Crystal record: Cd2PtSn (Cmc21)

Cd2PtSn was derived from Mg2PtSn (Cmc21; itself a constructed crystal) by replacing Mg by Cd.

How was it computed?
The geometry is from r2SCAN (VASP, 450 eV cutoff) under symmetry constraints. Values from PBEsol (VASP) and the machine-learned potential MACE-MPA-0 follow a separate relaxation.

Computing times, on virtual CPUs of a shared Intel Xeon server
Method | k-points | One run
r2SCAN (VASP) | 10×10×5 | not given
r2SCAN (GPAW) | 10×10×5 | 7.7 min on 8 CPUs
PBEsol (VASP) | 10×10×5 | not given
TM (VASP) | 10×10×5 | not given
MACE-MPA-0 | n/a | under 1 s on 1 CPU
One run is the wall time to compute the 8-atom cell from scratch, at fixed geometry with those k-points, plus any analysis of its bands, orbitals and charges, which differs between methods.

The density of states is a broadened average over interpolated bands, and can be 20% or more from the value at the Fermi level itself.

Where are the atoms?
data_Cd2PtSn
_symmetry_space_group_name_H-M 'Cmc21'
_symmetry_Int_Tables_number 36
_cell_length_a 4.038
_cell_length_b 9.761
_cell_length_c 8.547
_cell_angle_alpha 90
_cell_angle_beta 90
_cell_angle_gamma 90
loop_
_atom_site_label
_atom_site_fract_x
_atom_site_fract_y
_atom_site_fract_z
Cd1 0 0.0595 0.9933
Cd2 0 0.624 0.2949
Sn1 0 0.3412 0.1957
Pt1 0 0.2279 0.4966

What does the calculation predict?
Formation energy (eV/atom): r2SCAN gives −0.290, PBEsol gives −0.277, MACE-MPA-0 gives −0.276
Volume per atom (Å³): r2SCAN gives 21.05, PBEsol gives 20.44, MACE-MPA-0 gives 21.45
Bulk modulus (GPa): MACE-MPA-0 gives 70
Density of states at E_F (states/eV per atom): r2SCAN gives 0.34, PBEsol gives 0.35

It has no band gap in r2SCAN.

What is known of its stability?
At 0 K, MACE-MPA-0 finds no imaginary vibration in a supercell of 64 atoms.